Relaxed structures from a DFT study of Ir on Rh's site at the 1/2⟨110⟩ 60° dislocation in Rh (Fm-3m)

They can include metastable forms and reference structures, such as a clean host or a free molecule. Learned potentials proposed many of the starting structures, and made any amorphous part.

The defect in the dipole's cell (IrRh629), relaxed in PBEsol with the first 426 atoms held:
630
Lattice="40.6923 0 -0.6684 1.2043 26.2167 0.6924 0 0 8.0214" pbc="T T T"
Rh 39.639 9.877 -0.299
Rh 38.204 7.618 -0.202
Rh 35.098 9.699 -0.171
Rh 36.579 11.949 -0.233
Rh 33.527 14.043 -0.163
Rh 33.828 0.95 -0.06
Rh 35.337 3.162 -0.056
Rh 32.133 5.243 -0.098
Rh 36.815 5.379 -0.078
Rh 24.398 7.395 -0.107
Rh 29.011 7.377 -0.102
Rh 19.806 7.525 -0.113
Rh 33.62 7.463 -0.122
Rh 25.966 9.565 -0.075
Rh 30.534 9.587 -0.102
Rh 21.406 9.667 -0.066
Rh 27.502 11.751 -0.056
Rh 32.038 11.811 -0.119
Rh 38.6 1.124 0.007
Rh 40.088 3.338 0.003
Rh 22.964 11.813 -0.026
Rh 2.021 7.829 0.24
Rh 0.868 5.543 0.703
Rh 35.343 20.712 0.672
Rh 36.815 22.917 0.705
Rh 38.303 25.131 0.701
Rh 2.701 1.299 0.774
Rh 40.088 20.876 0.786
Rh 41.566 23.092 0.764
Rh 7.524 1.367 0.937
Rh 4.237 3.482 0.891
Rh 40.325 14.306 0.942
Rh 38.699 18.637 0.91
Rh 12.33 1.321 1.006
Rh 9.119 3.534 1.036
Rh 40.47 7.722 1.049
Rh 38.845 12.043 1.031
Rh 37.264 16.377 1.008
Rh 13.991 3.427 1.091
Rh 5.761 5.64 1.101
Rh 37.373 9.78 1.11
Rh 35.793 14.118 1.095
Rh 29.797 5.202 1.227
Rh 34.471 5.305 1.249
Rh 15.682 5.508 1.171
Rh 10.679 5.668 1.161
Rh 22.096 7.448 1.227
Rh 26.704 7.371 1.234
Rh 31.317 7.41 1.23
Rh 35.918 7.533 1.186
Rh 17.535 7.624 1.223
Rh 13.092 7.872 1.235
Rh 32.817 9.634 1.207
Rh 34.31 11.87 1.167
Rh 31.266 13.992 1.238
Rh 36.211 1.033 1.312
Rh 32.972 3.09 1.255
Rh 37.709 3.246 1.306
Rh 39.172 5.462 1.281
Rh 8.712 7.89 1.279
Rh 23.683 9.601 1.267
Rh 28.251 9.561 1.252
Rh 19.139 9.757 1.275
Rh 14.644 9.988 1.295
Rh 10.167 10.113 1.344
Rh 25.233 11.763 1.299
Rh 29.769 11.771 1.255
Rh 20.701 11.896 1.32
Rh 16.198 12.118 1.341
Rh 4.257 7.856 1.431
Rh 5.706 10.07 1.444
Rh 7.198 12.293 1.428
Rh 11.697 12.292 1.371
Rh 17.765 14.255 1.383
Rh 13.247 14.443 1.402
Rh 8.709 14.504 1.432
Rh 14.805 16.59 1.442
Rh 2.382 25.305 1.436
Rh 2.685 12.212 1.54
Rh 4.172 14.444 1.496
Rh 1.112 16.556 1.548
Rh 5.676 16.668 1.478
Rh 10.244 16.691 1.451
Rh 2.59 18.792 1.498
Rh 7.199 18.879 1.478
Rh 11.812 18.861 1.483
Rh 4.077 21.012 1.474
Rh 13.427 21.012 1.526
Rh 8.749 21.069 1.501
Rh 5.6 23.218 1.488
Rh 7.151 25.407 1.544
Rh 1.209 9.975 1.613
Rh 10.326 23.24 1.551
Rh 11.919 25.398 1.622
Rh 35.906 25.035 1.999
Rh 0.304 1.219 2.051
Rh 1.797 3.434 2.077
Rh 37.731 20.793 2.1
Rh 39.194 23.009 2.075
Rh 40.692 25.222 2.07
Rh 5.11 1.342 2.204
Rh 40.986 18.722 2.196
Rh 9.931 1.367 2.315
Rh 6.673 3.512 2.323
Rh 3.327 5.594 2.303
Rh 41.111 12.137 2.288
Rh 39.531 16.474 2.272
Rh 36.434 18.532 2.334
Rh 11.568 3.517 2.406
Rh 39.639 9.877 2.374
Rh 36.579 11.949 2.441
Rh 38.059 14.212 2.351
Rh 35.003 16.28 2.438
Rh 13.223 5.612 2.504
Rh 8.193 5.663 2.482
Rh 38.204 7.618 2.472
Rh 35.098 9.699 2.502
Rh 33.527 14.043 2.511
Rh 33.828 0.95 2.613
Rh 35.337 3.162 2.617
Rh 32.133 5.243 2.576
Rh 36.815 5.379 2.596
Rh 24.398 7.395 2.567
Rh 29.011 7.377 2.572
Rh 19.806 7.525 2.561
Rh 33.62 7.463 2.552
Rh 15.296 7.746 2.563
Rh 10.905 7.923 2.589
Rh 25.966 9.565 2.599
Rh 30.534 9.587 2.572
Rh 21.406 9.667 2.608
Rh 16.886 9.868 2.619
Rh 22.964 11.813 2.648
Rh 27.502 11.751 2.618
Rh 32.038 11.811 2.554
Rh 38.6 1.124 2.681
Rh 40.088 3.338 2.677
Rh 6.492 7.859 2.666
Rh 7.936 10.096 2.723
Rh 12.404 10.082 2.652
Rh 18.446 12.002 2.666
Rh 13.949 12.223 2.691
Rh 9.446 12.31 2.731
Rh 15.511 14.36 2.73
Rh 4.946 12.263 2.812
Rh 6.442 14.485 2.795
Rh 10.978 14.492 2.751
Rh 3.393 16.621 2.843
Rh 7.96 16.694 2.798
Rh 12.528 16.655 2.783
Rh 4.893 18.845 2.82
Rh 14.114 18.809 2.823
Rh 9.506 18.885 2.816
Rh 1.739 20.95 2.801
Rh 6.413 21.054 2.822
Rh 3.238 23.165 2.794
Rh 4.764 25.371 2.82
Rh 2.021 7.829 2.913
Rh 3.464 10.04 2.855
Rh 1.901 14.385 2.884
Rh 11.086 21.055 2.852
Rh 7.963 23.243 2.859
Rh 12.687 23.206 2.908
Rh 9.538 25.418 2.928
Rh 35.343 20.712 3.346
Rh 2.701 1.299 3.447
Rh 0.868 5.543 3.376
Rh 36.815 22.917 3.379
Rh 41.566 23.092 3.438
Rh 38.303 25.131 3.375
Rh 40.088 20.876 3.459
Rh 7.524 1.367 3.611
Rh 4.237 3.482 3.565
Rh 40.325 14.306 3.616
Rh 38.699 18.637 3.584
Rh 12.33 1.321 3.679
Rh 9.119 3.534 3.71
Rh 40.47 7.722 3.722
Rh 38.845 12.043 3.705
Rh 37.264 16.377 3.682
Rh 13.991 3.427 3.765
Rh 15.682 5.508 3.845
Rh 5.761 5.64 3.775
Rh 10.679 5.668 3.835
Rh 37.373 9.78 3.784
Rh 34.31 11.87 3.84
Rh 35.793 14.118 3.769
Rh 32.972 3.09 3.929
Rh 29.797 5.202 3.901
Rh 34.471 5.305 3.923
Rh 22.096 7.448 3.901
Rh 26.704 7.371 3.908
Rh 31.317 7.41 3.904
Rh 35.918 7.533 3.86
Rh 17.535 7.624 3.897
Rh 13.092 7.872 3.909
Rh 23.683 9.601 3.941
Rh 28.251 9.561 3.926
Rh 32.817 9.634 3.881
Rh 19.139 9.757 3.949
Rh 29.769 11.771 3.929
Rh 31.266 13.992 3.912
Rh 36.211 1.033 3.985
Rh 37.709 3.246 3.98
Rh 39.172 5.462 3.955
Rh 8.712 7.89 3.953
Rh 14.644 9.988 3.969
Rh 10.167 10.113 4.018
Rh 25.233 11.763 3.972
Rh 20.7 11.896 3.994
Rh 16.198 12.118 4.015
Rh 11.697 12.292 4.044
Rh 4.257 7.856 4.105
Rh 5.706 10.07 4.117
Rh 7.198 12.293 4.102
Rh 17.765 14.255 4.057
Rh 13.247 14.443 4.076
Rh 8.709 14.504 4.106
Rh 14.805 16.59 4.116
Rh 10.244 16.691 4.125
Rh 4.077 21.012 4.148
Rh 2.382 25.305 4.11
Rh 2.685 12.212 4.213
Rh 4.172 14.444 4.17
Rh 1.112 16.556 4.222
Rh 5.676 16.668 4.152
Rh 2.59 18.792 4.172
Rh 7.199 18.879 4.152
Rh 11.812 18.861 4.156
Rh 13.427 21.012 4.2
Rh 8.749 21.069 4.175
Rh 5.6 23.218 4.161
Rh 10.326 23.24 4.225
Rh 7.151 25.407 4.217
Rh 1.209 9.975 4.286
Rh 11.919 25.398 4.295
Rh 0.304 1.219 4.725
Rh 39.194 23.009 4.749
Rh 35.906 25.035 4.672
Rh 40.692 25.222 4.744
Rh 1.797 3.434 4.751
Rh 37.731 20.793 4.774
Rh 5.11 1.342 4.877
Rh 39.531 16.474 4.946
Rh 40.986 18.722 4.87
Rh 9.931 1.367 4.989
Rh 6.672 3.512 4.996
Rh 3.327 5.594 4.977
Rh 39.639 9.877 5.048
Rh 41.111 12.137 4.962
Rh 38.059 14.212 5.025
Rh 36.434 18.532 5.008
Rh 11.568 3.517 5.079
Rh 38.204 7.618 5.146
Rh 36.579 11.949 5.114
Rh 35.003 16.28 5.112
Rh 32.133 5.243 5.25
Rh 13.223 5.612 5.177
Rh 8.193 5.663 5.156
Rh 24.398 7.395 5.241
Rh 29.011 7.377 5.246
Rh 19.806 7.525 5.234
Rh 33.62 7.463 5.226
Rh 15.296 7.746 5.237
Rh 30.534 9.587 5.246
Rh 35.098 9.699 5.176
Rh 32.038 11.811 5.228
Rh 33.527 14.043 5.185
Rh 33.828 0.95 5.287
Rh 35.337 3.162 5.291
Rh 40.088 3.338 5.35
Rh 36.815 5.379 5.27
Rh 6.492 7.859 5.34
Rh 10.905 7.923 5.263
Rh 25.966 9.565 5.272
Rh 21.406 9.667 5.282
Rh 16.886 9.868 5.293
Rh 12.404 10.082 5.325
Rh 22.964 11.813 5.321
Rh 27.502 11.751 5.292
Rh 18.446 12.002 5.34
Rh 38.6 1.124 5.354
Rh 7.936 10.096 5.397
Rh 13.949 12.223 5.365
Rh 9.446 12.31 5.404
Rh 15.511 14.36 5.403
Rh 10.978 14.492 5.425
Rh 3.464 10.04 5.529
Rh 4.946 12.263 5.486
Rh 6.442 14.485 5.469
Rh 3.393 16.621 5.517
Rh 7.96 16.694 5.472
Rh 12.528 16.655 5.456
Rh 4.893 18.845 5.494
Rh 14.114 18.809 5.497
Rh 9.506 18.885 5.49
Rh 1.739 20.95 5.475
Rh 6.413 21.054 5.496
Rh 11.086 21.055 5.526
Rh 3.238 23.165 5.468
Rh 7.963 23.243 5.533
Rh 4.764 25.371 5.494
Rh 2.021 7.829 5.587
Rh 1.901 14.385 5.557
Rh 12.687 23.206 5.582
Rh 9.538 25.418 5.602
Rh 0.868 5.543 6.05
Rh 35.343 20.712 6.02
Rh 38.303 25.131 6.049
Rh 2.701 1.299 6.121
Rh 40.088 20.876 6.133
Rh 36.815 22.917 6.052
Rh 41.566 23.092 6.112
Rh 4.237 3.482 6.239
Rh 7.524 1.367 6.284
Rh 40.325 14.306 6.29
Rh 38.699 18.637 6.258
Rh 12.33 1.321 6.353
Rh 13.991 3.427 6.438
Rh 9.119 3.534 6.383
Rh 5.761 5.64 6.449
Rh 40.47 7.722 6.396
Rh 38.845 12.043 6.378
Rh 35.793 14.118 6.442
Rh 37.264 16.377 6.356
Rh 15.682 5.508 6.518
Rh 10.679 5.668 6.509
Rh 35.918 7.533 6.533
Rh 37.373 9.78 6.457
Rh 34.31 11.87 6.514
Rh 32.972 3.09 6.603
Rh 29.797 5.202 6.575
Rh 34.471 5.305 6.596
Rh 39.172 5.462 6.629
Rh 22.096 7.448 6.574
Rh 26.704 7.371 6.581
Rh 31.317 7.41 6.577
Rh 17.535 7.624 6.571
Rh 8.712 7.89 6.627
Rh 13.092 7.872 6.583
Rh 23.683 9.601 6.614
Rh 28.251 9.561 6.599
Rh 32.817 9.634 6.554
Rh 19.139 9.757 6.622
Rh 14.644 9.988 6.643
Rh 25.233 11.763 6.646
Rh 29.769 11.771 6.602
Rh 31.266 13.992 6.585
Rh 36.211 1.033 6.659
Rh 37.709 3.246 6.654
Rh 10.167 10.113 6.691
Rh 20.701 11.896 6.667
Rh 16.198 12.118 6.689
Rh 11.697 12.292 6.718
Rh 17.765 14.255 6.731
Rh 4.257 7.856 6.778
Rh 5.706 10.071 6.791
Rh 7.198 12.293 6.775
Rh 4.172 14.444 6.843
Rh 13.247 14.443 6.75
Rh 8.709 14.504 6.78
Rh 14.805 16.59 6.79
Rh 5.676 16.668 6.826
Rh 10.244 16.691 6.799
Rh 2.59 18.792 6.846
Rh 7.199 18.879 6.826
Rh 11.812 18.861 6.83
Rh 4.077 21.012 6.821
Rh 8.749 21.069 6.848
Rh 5.6 23.218 6.835
Rh 2.382 25.305 6.784
Rh 2.685 12.212 6.887
Rh 1.112 16.556 6.895
Rh 13.427 21.012 6.874
Rh 10.326 23.24 6.898
Rh 7.151 25.407 6.891
Rh 1.209 9.975 6.96
Rh 11.919 25.398 6.969
Rh 35.906 25.035 7.346
Rh 0.304 1.219 7.398
Rh 1.797 3.434 7.424
Rh 37.731 20.793 7.447
Rh 39.194 23.009 7.422
Rh 40.692 25.222 7.417
Rh 40.986 18.722 7.544
Rh 5.11 1.342 7.551
Rh 41.111 12.137 7.635
Rh 39.531 16.474 7.62
Rh 9.931 1.367 7.662
Rh 6.672 3.512 7.67
Rh 3.327 5.594 7.651
Rh 38.059 14.212 7.698
Rh 36.434 18.532 7.681
Rh 11.568 3.517 7.753
Rh 8.193 5.663 7.829
Rh 35.003 16.28 7.785
Rh 13.223 5.612 7.851
Rh 15.296 7.746 7.911
Rh 10.905 7.924 7.936
Rh 6.492 7.859 8.014
Rh 16.886 9.868 7.967
Rh 12.404 10.082 7.999
Rh 18.446 12.002 8.014
Rh 13.949 12.223 8.038
Rh 7.936 10.096 8.07
Rh 9.446 12.31 8.078
Rh 15.511 14.36 8.078
Rh 6.442 14.485 8.143
Rh 10.978 14.492 8.1
Rh 7.96 16.694 8.146
Rh 12.528 16.655 8.131
Rh 1.739 20.95 8.149
Rh 3.238 23.165 8.142
Rh 3.464 10.04 8.202
Rh 4.946 12.263 8.16
Rh 1.901 14.385 8.232
Rh 3.393 16.621 8.191
Rh 4.893 18.845 8.168
Rh 14.114 18.809 8.171
Rh 9.506 18.885 8.164
Rh 6.413 21.054 8.171
Rh 11.086 21.055 8.2
Rh 7.963 23.243 8.207
Rh 4.764 25.371 8.168
Rh 12.687 23.206 8.256
Rh 9.538 25.418 8.276
Rh 19.524 1.009 -0.284
Rh 29.058 0.848 -0.17
Rh 24.29 0.859 -0.249
Rh 25.884 3.016 -0.177
Rh 21.156 3.116 -0.212
Rh 22.783 5.245 -0.152
Rh 30.61 3.037 -0.113
Rh 27.461 5.187 -0.126
Rh 29.014 13.962 -0.051
Rh 24.514 13.963 0.006
Rh 26.046 16.141 0.033
Rh 23.122 18.384 0.14
Rh 27.5 18.366 0.098
Rh 25.527 20.586 0.215
Rh 30.446 20.615 0.272
Rh 27.074 22.722 0.332
Rh 22.23 22.828 0.281
Rh 23.883 24.931 0.363
Rh 28.683 24.888 0.436
Rh 31.97 22.773 0.481
Rh 33.508 24.955 0.601
Rh 17.13 1.117 1.04
Rh 26.672 0.838 1.118
Rh 21.908 0.92 1.069
Rh 23.522 3.051 1.139
Rh 18.78 3.206 1.114
Rh 34.19 18.426 1.138
Rh 31.446 0.884 1.228
Rh 28.246 3.013 1.189
Rh 25.124 5.202 1.196
Rh 20.435 5.314 1.178
Rh 32.747 16.215 1.196
Rh 26.765 13.945 1.32
Rh 28.276 16.159 1.328
Rh 22.262 14.033 1.359
Rh 23.808 16.171 1.399
Rh 19.326 16.389 1.431
Rh 29.719 18.397 1.385
Rh 25.307 18.329 1.464
Rh 20.918 18.512 1.487
Rh 16.405 18.732 1.489
Rh 18.136 20.854 1.539
Rh 22.971 20.638 1.552
Rh 28.011 20.595 1.565
Rh 24.638 22.735 1.636
Rh 19.816 22.944 1.608
Rh 15.054 23.141 1.586
Rh 32.88 20.661 1.741
Rh 29.536 22.743 1.724
Rh 26.28 24.892 1.735
Rh 21.479 25.029 1.685
Rh 16.687 25.248 1.658
Rh 31.098 24.913 1.844
Rh 34.412 22.82 1.971
Rh 24.288 0.86 2.425
Rh 19.523 1.009 2.39
Rh 14.732 1.227 2.362
Rh 16.392 3.313 2.441
Rh 29.059 0.849 2.504
Rh 25.884 3.017 2.497
Rh 21.155 3.118 2.462
Rh 22.783 5.245 2.522
Rh 27.461 5.187 2.548
Rh 18.072 5.404 2.51
Rh 30.61 3.037 2.561
Rh 29.014 13.962 2.623
Rh 30.506 16.185 2.607
Rh 31.955 18.4 2.621
Rh 24.514 13.963 2.68
Rh 20.014 14.139 2.709
Rh 26.045 16.141 2.707
Rh 21.568 16.268 2.755
Rh 17.072 16.499 2.775
Rh 23.122 18.381 2.815
Rh 27.501 18.366 2.771
Rh 18.677 18.633 2.827
Rh 25.528 20.587 2.892
Rh 30.447 20.615 2.946
Rh 20.524 20.75 2.88
Rh 15.775 20.943 2.871
Rh 17.426 23.051 2.935
Rh 27.09 22.723 3.009
Rh 22.216 22.83 2.958
Rh 23.878 24.936 3.039
Rh 19.08 25.14 3.008
Rh 14.3 25.339 2.979
Rh 28.685 24.888 3.109
Rh 31.974 22.773 3.155
Rh 33.509 24.956 3.275
Rh 21.908 0.92 3.74
Rh 17.13 1.117 3.714
Rh 26.673 0.839 3.793
Rh 23.522 3.051 3.813
Rh 18.78 3.206 3.788
Rh 34.19 18.426 3.812
Rh 31.446 0.884 3.902
Rh 28.247 3.013 3.863
Rh 25.124 5.202 3.87
Rh 20.435 5.313 3.852
Rh 32.747 16.215 3.869
Rh 26.765 13.945 3.994
Rh 22.262 14.033 4.033
Rh 28.276 16.16 4.001
Rh 23.808 16.171 4.073
Rh 19.326 16.389 4.105
Rh 25.307 18.329 4.134
Rh 29.719 18.396 4.058
Rh 20.918 18.512 4.161
Rh 16.405 18.732 4.163
Rh 22.978 20.64 4.214
Rh 28.012 20.594 4.24
Rh 18.137 20.854 4.213
Rh 24.641 22.741 4.32
Rh 19.816 22.944 4.282
Rh 15.054 23.141 4.26
Rh 16.687 25.248 4.332
Rh 32.881 20.66 4.415
Rh 29.535 22.743 4.397
Rh 26.282 24.893 4.399
Rh 21.478 25.029 4.359
Rh 31.098 24.912 4.517
Rh 34.412 22.82 4.645
Rh 14.732 1.227 5.036
Rh 24.291 0.861 5.098
Rh 19.523 1.01 5.063
Rh 21.156 3.116 5.136
Rh 16.392 3.313 5.114
Rh 29.058 0.848 5.178
Rh 25.885 3.017 5.171
Rh 30.61 3.037 5.235
Rh 22.783 5.245 5.196
Rh 27.461 5.187 5.222
Rh 18.073 5.403 5.184
Rh 29.014 13.962 5.296
Rh 30.506 16.184 5.281
Rh 31.954 18.4 5.295
Rh 24.514 13.963 5.354
Rh 20.014 14.139 5.383
Rh 26.045 16.141 5.381
Rh 21.568 16.268 5.429
Rh 17.072 16.499 5.449
Rh 27.5 18.365 5.445
Rh 23.122 18.385 5.49
Rh 18.677 18.633 5.501
Rh 15.775 20.943 5.545
Rh 25.522 20.589 5.566
Rh 30.445 20.615 5.62
Rh 20.528 20.75 5.554
Rh 22.231 22.83 5.635
Rh 17.43 23.051 5.609
Rh 27.076 22.722 5.686
Rh 23.883 24.935 5.715
Rh 19.08 25.14 5.682
Rh 14.3 25.339 5.653
Rh 31.97 22.773 5.829
Rh 28.684 24.888 5.783
Rh 33.508 24.955 5.949
Rh 21.91 0.918 6.416
Rh 17.13 1.117 6.387
Rh 26.673 0.84 6.467
Rh 28.248 3.014 6.537
Rh 23.523 3.051 6.487
Rh 18.78 3.207 6.461
Rh 25.124 5.201 6.544
Rh 20.435 5.314 6.526
Rh 32.747 16.215 6.543
Rh 34.19 18.426 6.486
Rh 31.446 0.884 6.576
Rh 26.765 13.944 6.667
Rh 22.262 14.033 6.707
Rh 23.808 16.172 6.747
Rh 28.276 16.159 6.675
Rh 29.719 18.395 6.732
Rh 19.325 16.388 6.779
Rh 25.309 18.328 6.809
Rh 20.916 18.51 6.834
Rh 16.406 18.732 6.837
Rh 22.993 20.646 6.895
Rh 28.018 20.589 6.913
Rh 18.138 20.854 6.887
Rh 15.054 23.141 6.934
Ir 24.64 22.736 6.989
Rh 19.82 22.944 6.955
Rh 21.472 25.033 7.033
Rh 16.686 25.248 7.006
Rh 32.881 20.661 7.089
Rh 29.533 22.743 7.072
Rh 26.271 24.888 7.077
Rh 31.097 24.913 7.191
Rh 34.412 22.82 7.319
Rh 14.731 1.227 7.71
Rh 16.392 3.314 7.788
Rh 18.073 5.403 7.858
Rh 30.506 16.185 7.955
Rh 31.954 18.401 7.968
Rh 20.014 14.138 8.057
Rh 21.568 16.268 8.103
Rh 17.072 16.499 8.123
Rh 18.677 18.633 8.175
Rh 20.526 20.749 8.226
Rh 15.775 20.943 8.219
Rh 17.43 23.051 8.282
Rh 14.3 25.339 8.327
Rh 19.08 25.14 8.356
